Relaxed surfaces of GeBi4Te7 (P-3m1)

Miller indices refer to the conventional cell with roughly a = 4.3 Å, c = 23.4 Å. A slab's termination, or an adsorbate's site, needn't be the most stable one. Unless it was free, the lattice is the bulk crystal's, which may come from another functional.

A (0001) slab (4 Bi, 1 Ge and 7 Te atoms), relaxed in r2SCAN+rVV10 with the first 6 atoms held:
12
Lattice="4.3589 0 0 -2.1794 3.7749 0 0 0 35.9231" pbc="T T F"
Ge 0 0 12.682
Te 2.179 1.258 14.321
Bi 0 2.517 16.403
Te 0 0 18.133
Te 2.179 1.258 21.122
Bi 0 2.517 22.852
Te 0 0 7.233
Bi 2.179 1.258 8.954
Te 0 2.517 11.04
Te 0 0 24.903
Bi 2.179 1.258 26.964
Te 0 2.517 28.686

A (0001) slab (8 Bi, 2 Ge and 14 Te atoms), relaxed in r2SCAN+rVV10:
24
Lattice="4.3589 0 0 0 7.5498 0 0 0 38.9119" pbc="T T F"
Ge 0 7.431 7.594
Te 2.179 1.217 8.816
Te 0 5.056 8.831
Bi 2.179 6.222 10.776
Bi 0 2.437 11.111
Te 0 7.483 12.625
Te 2.179 3.79 12.678
Te 2.179 1.251 15.665
Te 0 5.033 15.679
Bi 0 2.507 17.394
Bi 2.179 6.295 17.407
Te 0 0 19.459
Te 2.179 3.775 19.453
Bi 2.179 1.267 21.518
Bi 0 5.029 21.505
Te 0 2.524 23.247
Te 2.179 6.292 23.233
Te 0 7.534 26.234
Te 2.179 3.842 26.287
Bi 2.179 1.338 27.801
Bi 0 5.103 28.136
Te 0 2.558 30.096
Te 2.179 6.269 30.081
Ge 2.179 3.893 31.318

A (10-14) slab (16 Bi, 4 Ge and 28 Te atoms), relaxed in r2SCAN+rVV10 with the first 24 atoms held:
48
Lattice="4.3589 0 0 0 28.7383 0 0 0 24.7906" pbc="T T F"
Te 2.179 2.655 10.442
Bi 0 0.522 10.603
Te 0 14.946 10.637
Te 2.179 26.828 10.58
Bi 2.179 7.992 10.78
Te 0 10.402 10.789
Bi 2.179 12.812 10.799
Ge 0 24.772 10.789
Te 0 5.859 10.942
Bi 0 20.283 10.975
Te 2.179 22.715 10.998
Te 2.179 18.15 11.137
Te 0 0.672 13.654
Te 2.179 12.962 13.849
Te 0 24.845 13.792
Bi 2.179 27.277 13.815
Bi 0 6.009 13.992
Te 2.179 8.419 14.001
Bi 0 10.829 14.011
Ge 2.179 22.788 14.001
Te 2.179 3.876 14.153
Bi 2.179 18.299 14.187
Te 0 20.732 14.21
Te 0 16.166 14.349
Te 0 4.753 7.276
Te 2.179 17.07 7.415
Te 0 0.056 7.455
Bi 2.179 2.794 7.481
Te 2.179 12.473 7.59
Bi 0 15.115 7.663
Te 2.179 7.99 7.841
Bi 0 10.274 7.84
Ge 2.179 26.994 7.806
Te 0 20.212 8.002
Te 0 24.686 7.976
Bi 2.179 22.422 8.056
Bi 0 25.138 16.734
Te 2.179 22.874 16.815
Te 2.179 27.348 16.789
Te 0 10.831 16.95
Bi 2.179 8.548 16.951
Ge 0 20.565 16.984
Bi 2.179 3.706 17.127
Te 0 6.348 17.201
Bi 0 16.027 17.31
Te 2.179 18.765 17.336
Te 0 1.751 17.376
Te 2.179 14.068 17.515

A (10-13) slab (24 Bi, 6 Ge and 42 Te atoms), relaxed in r2SCAN+rVV10 with the first 26 atoms held:
72
Lattice="8.7177 0 0 2.1794 26.947 0 0 0 24.7361" pbc="T T F"
Ge 4.359 25.361 10.655
Ge 8.718 25.361 10.655
Te 2.179 23.344 11.108
Te 6.538 23.344 11.108
Bi 4.359 20.926 11.375
Bi 8.718 20.926 11.375
Te 4.359 15.587 11.675
Te 8.718 15.587 11.675
Te 2.179 18.827 11.79
Te 6.538 18.827 11.79
Bi 2.179 13.488 12.09
Bi 6.538 13.488 12.09
Te 4.359 11.094 12.368
Te 8.718 11.094 12.368
Bi 2.179 8.7 12.646
Bi 6.538 8.7 12.646
Te 2.179 3.36 12.946
Te 6.538 3.36 12.946
Te 4.359 6.601 13.061
Te 8.718 6.601 13.061
Bi 4.359 1.262 13.361
Bi 8.718 1.262 13.361
Te 4.359 25.791 13.628
Te 8.718 25.791 13.628
Ge 2.179 23.774 14.081
Ge 6.538 23.774 14.081
Ge 2.171 26.71 7.67
Te 4.333 25.018 7.847
Te 8.744 25.045 7.841
Te 2.179 17.297 8.209
Te 6.533 17.298 8.221
Te 4.341 20.509 8.242
Bi 2.205 22.738 8.218
Bi 6.536 22.466 8.253
Te 8.744 20.448 8.387
Bi 4.359 15.373 8.725
Bi 8.712 15.379 8.725
Te 2.177 12.748 9.01
Te 6.537 12.748 9.011
Te 8.718 4.978 9.435
Bi 4.358 10.511 9.362
Bi 8.718 10.514 9.362
Te 4.362 5.006 9.45
Te 2.178 8.343 9.632
Te 6.539 8.344 9.633
Bi 2.195 3.1 9.982
Bi 6.526 3.101 9.978
Te 8.728 0.387 10.334
Te 4.354 0.357 10.423
Te 4.364 21.831 14.313
Te 8.708 21.801 14.402
Bi 2.192 19.086 14.758
Bi 6.523 19.088 14.754
Te 2.179 13.844 15.104
Te 6.54 13.845 15.104
Te 4.356 17.182 15.286
Te 8.718 17.21 15.301
Bi 4.359 11.677 15.374
Bi 8.717 11.674 15.374
Te 2.181 9.44 15.726
Te 6.541 9.44 15.726
Bi 4.359 6.814 16.011
Bi 8.723 6.809 16.011
Te 8.692 1.74 16.349
Te 4.376 1.679 16.494
Te 2.185 4.89 16.515
Te 6.539 4.891 16.527
Bi 8.692 26.397 16.518
Bi 4.362 26.669 16.483
Te 2.153 24.089 16.895
Te 6.565 24.116 16.889
Ge 8.726 22.424 17.067

A (10-11) slab (24 Bi, 6 Ge and 42 Te atoms), relaxed in r2SCAN+rVV10 with the first 30 atoms held:
72
Lattice="8.7177 0 0 2.1794 24.7415 0 0 0 25.7405" pbc="T T F"
Te 2.179 7.382 11.049
Te 6.538 7.382 11.049
Te 4.359 15.056 10.961
Te 8.718 15.056 10.961
Ge 2.179 23.59 11.005
Ge 6.538 23.59 11.005
Te 4.359 4.236 11.837
Te 8.718 4.236 11.837
Bi 2.179 13.154 11.94
Bi 6.538 13.154 11.94
Te 4.359 21.777 11.998
Te 8.718 21.777 11.998
Bi 2.179 2.334 12.816
Bi 6.538 2.334 12.816
Te 4.359 10.931 12.87
Te 8.718 10.931 12.87
Bi 2.179 19.528 12.924
Bi 6.538 19.528 12.924
Te 4.359 0.085 13.742
Te 8.718 0.085 13.742
Bi 2.179 8.707 13.8
Bi 6.538 8.707 13.8
Te 4.359 17.626 13.904
Te 8.718 17.626 13.904
Te 2.179 14.48 14.691
Te 6.538 14.48 14.691
Ge 4.359 23.014 14.736
Ge 8.718 23.014 14.736
Te 4.359 6.806 14.78
Te 8.718 6.806 14.78
Te 6.535 15.614 7.13
Te 2.178 15.674 7.183
Ge 4.352 24.03 7.745
Te 2.178 4.818 8.051
Te 6.543 4.863 8.064
Bi 4.351 13.976 8.193
Bi 8.72 13.976 8.195
Te 2.206 22.484 8.399
Te 6.517 22.457 8.406
Bi 4.379 3.165 9.071
Bi 8.7 3.164 9.067
Te 2.179 11.49 9.227
Te 6.538 11.495 9.228
Bi 4.387 20.387 9.387
Bi 8.709 20.131 9.498
Te 2.189 0.645 10.119
Te 6.524 18.248 10.053
Te 6.534 0.643 10.229
Bi 4.359 9.439 10.182
Bi 8.717 9.44 10.181
Te 2.201 18.231 10.213
Te 2.158 3.631 15.528
Te 6.543 21.219 15.511
Bi 4.36 12.422 15.559
Bi 8.718 12.423 15.558
Te 2.17 21.216 15.621
Te 6.552 3.614 15.687
Bi 4.368 1.731 16.242
Bi 8.689 1.475 16.353
Te 2.18 10.372 16.513
Te 6.539 10.367 16.512
Bi 4.377 18.698 16.673
Bi 8.698 18.697 16.67
Te 4.332 24.12 17.342
Te 8.739 24.146 17.334
Bi 4.357 7.886 17.545
Bi 8.725 7.886 17.548
Te 2.181 17.044 17.689
Te 6.534 16.998 17.676
Ge 2.187 22.574 17.996
Te 2.181 6.188 18.557
Te 6.542 6.248 18.61
